Relaxed structures from a DFT study of F on O's site in amorphous In-Ga-Zn oxide (In:Ga:Zn = 2:3:1)

They can include metastable forms and reference structures, such as a clean host or a free molecule. Learned potentials proposed many of the starting structures, and made any amorphous part.

A periodic cell (FGa36In24O101Zn12, charge +1), relaxed in r2SCAN:
174
Lattice="12.9499 0 0 0 12.9499 0 0 0 12.9499" pbc="T T T"
O 11.73 9.691 0.001
In 11.594 3.189 0.194
O 7.901 6.359 0.154
O 0.186 6.919 0.157
Ga 0.334 12.871 0.327
Zn 9.967 10.405 0.442
O 0.264 1.88 0.559
O 6.306 8.777 0.602
O 4.979 0.756 0.685
Zn 9.552 5.596 0.785
O 6.741 11.376 0.954
In 6.524 5.158 1.243
O 1.499 11.58 1.225
O 3.084 5.502 1.406
O 10.072 2.043 1.479
In 12.168 8.371 1.545
O 9.474 11.992 1.531
In 3.005 0.188 1.647
O 2.625 2.451 1.581
Ga 8.311 2.509 1.602
O 5.462 3.366 1.697
In 1.066 5.691 1.788
O 1.893 8.34 1.83
O 12.092 12.593 1.763
O 12.43 4.311 1.85
O 10.435 6.853 1.903
Ga 7.759 12.475 1.953
In 3.932 7.716 2.083
Ga 6.633 9.813 2.115
O 8.26 4.278 2.207
O 10.198 9.534 2.233
Ga 10.852 0.773 2.537
O 7.403 1.186 2.53
Zn 5.479 1.355 2.64
In 0.746 2.49 2.639
O 5.62 6.476 2.563
In 3.694 3.948 2.768
O 4.956 9.524 2.848
O 7.728 8.442 3.018
O 4.433 12.517 3.001
O 0.078 6.909 3.143
Ga 9.528 8.04 3.081
In 0.494 11.63 3.104
O 12.874 9.569 3.232
O 1.624 0.553 3.314
Zn 11.45 5.761 3.313
Ga 9.591 11.026 3.266
O 7.625 11.191 3.398
O 12 1.876 3.557
O 1.631 4.204 3.629
Ga 1.38 8.271 3.691
Ga 4.252 10.912 3.794
Ga 6.709 7.136 3.878
O 4.384 2.162 4.046
O 3.088 7.602 4.049
O 10.217 12.669 3.953
Ga 8.491 4.256 4.095
F 2.399 10.729 4.175
O 9.257 2.475 4.404
O 8.109 6.097 4.479
O 10.652 7.534 4.506
O 4.446 4.772 4.611
O 10.276 4.883 4.567
Zn 2.829 1.209 4.732
O 9.975 10.092 4.792
In 11.19 3.013 5.056
O 7.061 3.467 5.079
In 11.856 9.245 5.164
O 12.591 11.551 5.187
Zn 6.933 11.702 5.235
Ga 5.247 3.265 5.281
O 5.809 7.687 5.358
O 5.023 11.111 5.417
Ga 1.381 4.376 5.502
O 0.873 8.679 5.549
In 3.99 6.53 5.594
Ga 11.024 12.601 5.615
Ga 8.08 1.99 5.739
Ga 9.58 6.537 5.686
O 6.968 0.561 5.88
O 2.24 2.854 6.014
O 12.535 4.332 6.037
O 1.968 6 6.146
O 2.354 0.242 6.296
O 11.339 1.323 6.277
O 8.728 8.113 6.444
Ga 9.41 9.97 6.55
In 1.285 11.483 6.479
O 7.569 10.358 6.583
Ga 6.874 8.45 6.67
Ga 1.125 7.466 6.911
O 5.215 2.737 7.043
O 10.055 11.788 6.957
Ga 4.356 10.761 7.077
O 11.171 9.445 7.254
Ga 1.916 1.717 7.405
O 8.856 2.486 7.372
O 9.932 5.936 7.397
O 2.659 10.289 7.4
Zn 5.848 0.852 7.489
O 12.362 7.051 7.497
O 4.452 5.957 7.587
Ga 12.103 5.186 7.688
O 5.432 9.318 7.657
In 10.885 1.927 8.201
Ga 4.975 4.219 8.173
O 6.989 7.29 8.192
O 5.184 12.058 8.153
Zn 6.708 10.786 8.319
O 0.322 1.801 8.399
O 2.151 7.799 8.4
O 0.436 11.75 8.353
Ga 8.777 6.951 8.504
In 11.409 11.22 8.513
O 0.752 4.912 8.645
O 11.293 3.883 8.788
O 2.945 1.135 8.854
Ga 7.779 2.721 8.878
Ga 11.586 8.061 8.906
O 3.381 3.877 9.018
In 5.065 7.728 9.025
O 7.093 1.002 9.058
O 6.54 4.088 9.146
In 2.55 5.824 9.089
O 9.718 8.464 9.234
O 11.056 0.237 9.31
In 2.071 9.742 9.46
O 12.647 9.437 9.624
O 8.046 10.982 9.606
Zn 0.277 3.4 9.746
In 1.073 0.256 9.797
Zn 4.296 12.732 9.905
O 9.071 2.957 10.149
O 8.657 5.94 10.074
O 4.009 9.163 10.101
Ga 3.254 2.492 10.194
O 4.542 6.081 10.232
O 11.648 6.653 10.241
O 2.567 11.742 10.269
Ga 7.481 12.649 10.316
Ga 9.19 9.789 10.419
In 10.34 4.778 10.484
O 10.684 10.917 10.634
In 6.686 5.648 10.659
O 4.745 1.612 10.793
O 1.418 2.181 10.829
O 6.507 7.864 10.992
O 1.861 6.192 11.101
O 5.899 12.066 11.051
Ga 10.762 12.886 11.087
O 8.853 0.179 11.42
O 12.406 4.318 11.449
Ga 0.047 6.086 11.386
Ga 12.486 10.207 11.38
O 1.367 9.683 11.631
O 12.652 12.248 11.588
O 10.889 1.644 11.836
Ga 9.063 2.076 11.762
In 4.899 9.099 11.949
O 3.288 3.479 12.037
In 3.636 5.596 12.161
O 8.882 9.311 12.155
Zn 2.421 11.289 12.216
O 5.707 4.763 12.294
O 9.868 4.212 12.505
Ga 7.604 8.041 12.491
O 2.216 0.423 12.625
In 5.338 2.583 12.559
Ga 1.966 2.293 12.674
O 7.584 2.409 12.834
Zn 1.806 8.207 12.792
Ga 5.437 12.109 12.818
O 3.729 7.635 12.88
O 4.147 10.817 12.901

A periodic cell (FGa36In24O101Zn12, charge +1), relaxed in HSE06:
174
Lattice="12.9499 0 0 0 12.9499 0 0 0 12.9499" pbc="T T T"
In 11.627 3.161 0.149
O 7.91 6.367 0.22
O 0.177 6.916 0.159
Ga 0.331 12.839 0.326
Zn 9.967 10.378 0.435
O 0.278 1.818 0.525
O 6.322 8.79 0.581
O 4.978 0.752 0.682
Zn 9.568 5.593 0.812
O 6.724 11.381 0.969
O 1.495 11.576 1.234
In 6.526 5.154 1.261
O 3.065 5.491 1.415
O 10.08 2.027 1.46
In 12.163 8.369 1.543
O 9.464 11.971 1.517
O 2.631 2.422 1.575
Ga 8.326 2.504 1.6
In 2.994 0.179 1.654
O 5.449 3.377 1.694
O 12.551 4.215 1.736
In 1.049 5.676 1.771
O 1.89 8.325 1.837
O 12.095 12.579 1.776
O 10.452 6.862 1.941
Ga 7.763 12.469 1.952
In 3.915 7.697 2.099
Ga 6.621 9.812 2.101
O 8.257 4.265 2.216
O 10.204 9.534 2.235
Ga 10.877 0.788 2.534
O 7.402 1.183 2.505
Zn 5.474 1.345 2.632
In 0.747 2.486 2.598
O 5.622 6.487 2.556
In 3.683 3.935 2.761
O 4.95 9.516 2.837
O 7.719 8.458 3.014
O 4.422 12.501 2.983
O 0.094 6.889 3.139
Ga 9.513 8.059 3.081
In 0.497 11.622 3.105
O 12.873 9.557 3.235
Ga 9.599 11.043 3.248
O 1.617 0.549 3.311
O 7.635 11.202 3.4
O 12.007 1.904 3.542
Zn 11.428 5.92 3.494
O 1.64 4.173 3.627
Ga 1.377 8.261 3.695
Ga 4.247 10.902 3.784
Ga 6.7 7.154 3.875
O 10.233 12.684 3.938
O 4.388 2.161 4.044
Ga 8.499 4.267 4.099
O 3.083 7.597 4.059
F 2.402 10.707 4.155
O 9.26 2.492 4.416
O 8.104 6.109 4.454
O 10.619 7.561 4.536
O 4.436 4.767 4.603
O 10.271 4.889 4.604
Zn 2.808 1.228 4.731
O 10.011 10.138 4.78
In 11.196 3.021 5.04
O 7.069 3.486 5.084
In 11.858 9.271 5.174
O 12.612 11.555 5.194
Zn 6.919 11.728 5.228
Ga 5.255 3.269 5.266
O 5.797 7.68 5.359
O 5.006 11.114 5.409
Ga 1.405 4.365 5.485
O 0.84 8.631 5.546
In 3.989 6.518 5.59
Ga 11.033 12.607 5.6
Ga 8.085 2.013 5.748
Ga 9.496 6.59 5.719
O 6.971 0.59 5.874
O 2.25 2.855 6.029
O 12.559 4.32 6.025
O 1.972 5.989 6.145
O 2.341 0.257 6.304
O 11.345 1.335 6.259
O 8.668 8.196 6.33
Ga 9.394 9.996 6.516
In 1.273 11.52 6.516
O 7.558 10.41 6.592
Ga 6.85 8.492 6.656
Ga 1.109 7.44 6.916
O 10.075 11.792 6.942
O 5.221 2.76 7.031
Ga 4.345 10.771 7.072
O 11.145 9.44 7.25
Ga 1.921 1.727 7.416
O 8.864 2.48 7.384
O 9.81 5.989 7.413
O 2.644 10.308 7.407
Zn 5.86 0.866 7.484
O 12.348 7.004 7.518
O 4.46 5.971 7.589
Ga 12.193 5.138 7.697
O 5.415 9.332 7.656
O 5.173 12.072 8.141
In 10.903 1.927 8.18
Ga 4.983 4.229 8.164
O 6.995 7.352 8.191
Zn 6.698 10.807 8.319
O 0.328 1.797 8.414
O 2.121 7.785 8.407
O 0.404 11.772 8.364
In 11.394 11.216 8.505
Ga 8.737 6.943 8.582
O 0.806 4.877 8.658
O 11.283 3.894 8.759
O 2.952 1.148 8.859
Ga 7.79 2.732 8.883
Ga 11.569 8.042 8.912
O 3.411 3.891 9.039
In 5.087 7.725 9.027
O 7.095 1.018 9.062
O 6.55 4.104 9.134
In 2.572 5.831 9.115
O 9.707 8.455 9.248
O 11.018 0.24 9.284
In 2.091 9.717 9.464
O 12.634 9.423 9.618
O 8.025 10.983 9.623
In 1.102 0.248 9.794
Zn 0.293 3.378 9.768
Zn 4.306 12.74 9.906
O 8.633 5.933 10.136
O 4.014 9.126 10.109
Ga 3.271 2.5 10.2
O 9.06 2.985 10.166
O 4.535 6.091 10.245
O 2.571 11.726 10.241
O 11.644 6.638 10.251
Ga 7.483 12.662 10.317
Ga 9.185 9.797 10.416
In 10.341 4.777 10.48
O 10.68 10.921 10.615
In 6.659 5.62 10.677
O 4.756 1.631 10.805
O 1.447 2.151 10.832
O 6.503 7.824 11.008
O 1.86 6.178 11.116
O 5.904 12.098 11.057
Ga 10.762 12.89 11.061
O 8.858 0.191 11.409
O 12.416 4.304 11.413
Ga 0.045 6.074 11.392
Ga 12.488 10.199 11.367
O 1.369 9.675 11.617
O 12.648 12.233 11.583
O 10.889 1.644 11.81
Ga 9.067 2.078 11.76
O 3.286 3.472 12.049
In 4.896 9.059 11.957
O 8.882 9.292 12.141
In 3.629 5.582 12.179
Zn 2.433 11.282 12.197
O 5.702 4.766 12.315
O 9.922 4.233 12.511
Ga 7.612 8.02 12.491
O 2.246 0.384 12.624
In 5.339 2.58 12.575
Ga 1.986 2.25 12.672
O 7.598 2.427 12.835
Zn 1.804 8.201 12.799
Ga 5.432 12.103 12.818
O 3.727 7.616 12.899
O 11.737 9.672 12.939
O 4.16 10.796 12.862

A periodic cell (FGa36In24O101Zn12, charge -1), relaxed in r2SCAN:
174
Lattice="12.9499 0 0 0 12.9499 0 0 0 12.9499" pbc="T T T"
O 7.913 6.341 0.104
In 11.638 3.169 0.152
O 0.194 6.953 0.16
Ga 0.321 12.812 0.369
O 0.265 1.806 0.537
Zn 9.913 10.539 0.454
O 6.317 8.721 0.617
O 5.05 0.708 0.764
Zn 9.571 5.612 0.801
O 6.858 11.319 0.909
O 1.353 11.435 1.2
In 6.528 5.176 1.255
O 10.156 2.102 1.423
O 3.069 5.485 1.4
Ga 8.396 2.558 1.498
In 12.152 8.418 1.513
O 2.606 2.462 1.622
O 9.403 12.104 1.602
O 5.47 3.375 1.723
O 12.487 4.268 1.788
In 1.065 5.676 1.785
O 12.044 12.562 1.792
In 3.058 12.831 1.811
O 10.474 6.874 1.905
O 1.923 8.397 1.852
In 3.984 7.859 2.126
Ga 6.721 9.769 2.122
O 8.3 4.319 2.182
O 10.22 9.552 2.183
Ga 7.536 12.452 2.2
Ga 10.758 0.739 2.501
O 7.561 1.312 2.482
In 0.711 2.458 2.613
O 5.587 6.458 2.581
Zn 5.6 1.454 2.684
In 3.666 3.933 2.763
O 5.021 9.629 2.843
O 7.766 8.268 2.945
O 0.111 6.895 3.143
Ga 9.572 8.085 3.084
In 0.453 11.602 3.145
O 12.831 9.526 3.249
Ga 9.642 11.048 3.236
O 1.558 0.555 3.324
O 5.883 12.53 3.31
Zn 11.458 5.843 3.391
O 7.773 10.908 3.379
O 11.951 1.855 3.537
Ga 4.408 11.317 3.484
O 1.607 4.185 3.644
Ga 1.38 8.286 3.696
Ga 6.723 7.066 3.888
O 10.159 12.703 3.995
O 4.328 2.12 4.053
Ga 8.493 4.213 4.085
O 3.08 7.59 4.051
F 2.082 10.829 4.41
O 9.268 2.486 4.457
O 10.643 7.51 4.523
O 4.408 4.743 4.627
O 10.287 4.876 4.551
O 8.046 5.993 4.584
Zn 2.721 1.255 4.748
O 10.024 10.07 4.751
In 11.21 3.013 5.045
O 7.009 3.388 5
Zn 6.744 11.798 5.056
In 11.858 9.239 5.206
O 12.505 11.547 5.229
Ga 5.203 3.225 5.281
O 5.797 7.666 5.332
O 4.815 11.206 5.313
Ga 1.402 4.382 5.494
In 3.991 6.524 5.589
O 0.853 8.63 5.568
Ga 10.993 12.635 5.632
Ga 8.06 1.979 5.748
Ga 9.515 6.553 5.699
O 7.02 0.533 5.996
O 12.561 4.326 6.047
O 2.265 2.886 6.065
O 1.98 5.993 6.175
O 2.277 0.289 6.321
O 11.332 1.349 6.315
O 8.675 8.18 6.335
In 1.295 11.468 6.413
Ga 9.346 10.015 6.465
O 7.496 10.416 6.476
Ga 6.84 8.51 6.612
Ga 1.134 7.454 6.939
Ga 4.306 10.773 6.983
O 10.015 11.78 6.951
O 5.222 2.744 7.059
O 11.117 9.417 7.268
Ga 1.909 1.739 7.445
O 8.829 2.529 7.374
O 9.843 5.99 7.41
O 2.633 10.297 7.438
Zn 5.83 0.846 7.513
O 12.368 7.013 7.527
O 4.458 5.951 7.6
O 5.386 9.337 7.593
Ga 12.211 5.15 7.713
O 5.136 12.056 8.129
In 10.836 1.972 8.228
Ga 4.98 4.216 8.188
O 6.98 7.361 8.159
Zn 6.699 10.851 8.214
O 0.428 11.758 8.321
O 2.155 7.786 8.426
O 0.324 1.836 8.456
Ga 8.728 6.96 8.539
In 11.404 11.217 8.47
O 0.82 4.871 8.687
O 11.294 3.928 8.776
O 2.956 1.143 8.873
Ga 7.763 2.732 8.881
Ga 11.554 8.066 8.894
In 5.082 7.758 9.012
O 7.076 1.017 9.09
O 3.422 3.874 9.089
In 2.595 5.827 9.127
O 6.539 4.101 9.175
O 11.049 0.244 9.269
O 9.692 8.447 9.268
In 2.083 9.748 9.463
O 12.639 9.428 9.612
O 8.013 10.978 9.557
In 1.071 0.234 9.787
Zn 0.328 3.37 9.817
Zn 4.302 12.698 9.925
O 9.119 2.948 10.094
O 8.63 5.929 10.088
O 4.023 9.166 10.106
Ga 3.273 2.466 10.245
O 4.553 6.123 10.266
O 11.654 6.662 10.256
O 2.563 11.743 10.295
Ga 7.47 12.631 10.313
Ga 9.167 9.813 10.405
In 10.351 4.81 10.476
O 10.674 10.927 10.581
In 6.673 5.653 10.715
O 4.755 1.568 10.835
O 1.461 2.099 10.901
O 6.539 7.879 10.982
Ga 10.785 12.88 11.047
O 1.878 6.179 11.125
O 5.905 12.046 11.067
O 8.871 0.169 11.381
O 12.451 4.319 11.429
Ga 0.062 6.101 11.399
Ga 12.48 10.206 11.363
O 1.362 9.669 11.619
O 12.652 12.244 11.576
Ga 9.079 2.055 11.7
O 10.905 1.653 11.768
In 4.921 9.077 11.954
O 3.311 3.439 12.071
In 3.631 5.58 12.21
O 8.869 9.365 12.154
Zn 2.424 11.276 12.248
O 5.688 4.756 12.326
O 9.928 4.259 12.489
Ga 7.634 8.052 12.491
In 5.343 2.536 12.611
O 7.617 2.489 12.749
O 2.286 0.336 12.797
Ga 2.035 2.195 12.76
Zn 1.828 8.239 12.833
O 3.738 7.64 12.913
O 11.667 9.727 12.913
O 4.175 10.796 12.888
Ga 5.503 12.072 12.861

A periodic cell (FGa36In24O101Zn12, charge -1), relaxed in HSE06:
174
Lattice="12.9499 0 0 0 12.9499 0 0 0 12.9499" pbc="T T T"
In 11.654 3.146 0.123
O 7.918 6.353 0.159
O 0.189 6.951 0.169
Zn 9.912 10.521 0.448
Ga 0.315 12.79 0.368
O 0.275 1.767 0.513
O 6.332 8.74 0.605
O 5.06 0.71 0.755
Zn 9.58 5.62 0.823
O 6.851 11.329 0.913
O 1.348 11.434 1.21
In 6.525 5.177 1.264
O 10.159 2.091 1.404
O 3.045 5.451 1.396
Ga 8.405 2.557 1.498
In 12.142 8.419 1.51
O 2.615 2.415 1.623
O 9.403 12.097 1.591
O 5.459 3.387 1.714
O 12.572 4.2 1.705
In 1.053 5.662 1.773
O 12.049 12.554 1.804
In 3.038 12.832 1.821
O 10.489 6.891 1.933
O 1.93 8.386 1.864
In 3.98 7.869 2.146
Ga 6.72 9.779 2.116
O 8.292 4.31 2.188
O 10.225 9.556 2.182
Ga 7.541 12.453 2.196
Ga 10.774 0.746 2.494
O 7.562 1.311 2.468
In 0.711 2.444 2.584
O 5.593 6.478 2.57
Zn 5.599 1.446 2.672
In 3.651 3.91 2.753
O 5.021 9.636 2.833
O 7.765 8.286 2.951
O 0.13 6.869 3.148
Ga 9.566 8.106 3.091
In 0.455 11.591 3.146
O 12.829 9.51 3.247
Ga 9.646 11.062 3.221
O 1.542 0.552 3.33
O 5.894 12.528 3.313
O 7.782 10.916 3.371
O 11.948 1.882 3.517
Zn 11.448 5.936 3.493
Ga 4.42 11.327 3.475
O 1.609 4.149 3.642
Ga 1.374 8.265 3.701
Ga 6.721 7.082 3.884
O 10.172 12.712 3.982
O 4.334 2.121 4.051
Ga 8.499 4.224 4.087
O 3.083 7.597 4.064
F 2.055 10.829 4.433
O 9.266 2.503 4.472
O 10.62 7.536 4.55
O 4.399 4.74 4.609
O 10.289 4.879 4.562
O 8.049 6.007 4.564
Zn 2.712 1.261 4.747
O 10.04 10.094 4.739
In 11.212 3.02 5.027
O 7.016 3.412 5.015
Zn 6.733 11.822 5.061
In 11.86 9.265 5.214
O 12.511 11.548 5.234
Ga 5.209 3.233 5.268
O 5.793 7.652 5.337
O 4.8 11.214 5.309
Ga 1.409 4.37 5.482
In 3.989 6.509 5.58
O 0.823 8.589 5.564
Ga 10.996 12.64 5.619
Ga 9.466 6.59 5.719
Ga 8.063 2.006 5.764
O 7.026 0.56 5.997
O 12.571 4.312 6.045
O 2.265 2.885 6.074
O 1.979 5.983 6.163
O 2.268 0.297 6.326
O 11.332 1.359 6.296
O 8.638 8.223 6.281
Ga 9.334 10.031 6.441
In 1.287 11.493 6.431
O 7.486 10.438 6.48
Ga 6.821 8.533 6.604
Ga 1.121 7.43 6.941
O 10.024 11.781 6.934
O 5.218 2.765 7.047
Ga 4.295 10.782 6.979
O 11.103 9.422 7.264
Ga 1.91 1.743 7.449
O 8.838 2.527 7.391
O 9.77 6.02 7.415
O 2.62 10.316 7.448
Zn 5.839 0.859 7.512
O 4.461 5.96 7.596
O 12.362 6.982 7.552
O 5.368 9.344 7.588
Ga 12.255 5.117 7.722
O 5.132 12.064 8.12
In 10.857 1.975 8.205
Ga 4.98 4.225 8.18
O 6.982 7.411 8.169
Zn 6.688 10.853 8.217
O 0.399 11.781 8.317
O 2.138 7.77 8.427
O 0.329 1.83 8.466
In 11.393 11.219 8.459
Ga 8.705 6.962 8.584
O 0.85 4.847 8.693
O 11.281 3.932 8.764
O 2.959 1.153 8.873
Ga 7.771 2.744 8.891
Ga 11.553 8.052 8.91
In 5.083 7.75 9.002
O 7.079 1.032 9.094
O 3.44 3.886 9.106
O 11.014 0.25 9.244
O 6.541 4.115 9.161
In 2.6 5.829 9.152
O 9.695 8.44 9.28
In 2.103 9.726 9.467
O 12.642 9.417 9.612
O 7.999 10.975 9.567
In 1.097 0.226 9.775
Zn 0.342 3.353 9.833
Zn 4.31 12.703 9.925
O 9.099 2.979 10.123
O 8.613 5.926 10.119
O 4.027 9.131 10.113
Ga 3.285 2.471 10.248
O 4.544 6.13 10.269
O 11.652 6.65 10.274
O 2.565 11.729 10.274
Ga 7.472 12.638 10.308
Ga 9.17 9.819 10.4
In 10.347 4.809 10.479
O 10.676 10.931 10.558
In 6.652 5.64 10.716
O 4.763 1.584 10.841
O 1.485 2.074 10.9
O 6.532 7.846 11.001
Ga 10.789 12.884 11.021
O 1.876 6.163 11.142
O 5.911 12.073 11.069
O 8.877 0.171 11.366
O 12.459 4.305 11.411
Ga 0.059 6.087 11.413
Ga 12.488 10.202 11.355
O 1.37 9.662 11.614
O 12.646 12.232 11.572
Ga 9.078 2.045 11.699
O 10.902 1.65 11.752
In 4.918 9.039 11.961
O 3.312 3.428 12.083
O 8.869 9.353 12.139
In 3.626 5.564 12.226
Zn 2.438 11.27 12.236
O 5.688 4.763 12.334
O 9.974 4.288 12.5
Ga 7.637 8.041 12.493
In 5.346 2.534 12.617
O 2.303 0.306 12.797
Ga 2.05 2.16 12.758
O 7.629 2.494 12.752
Zn 1.83 8.231 12.844
O 3.743 7.62 12.937
O 11.674 9.713 12.902
O 4.191 10.777 12.851
Ga 5.5 12.068 12.859
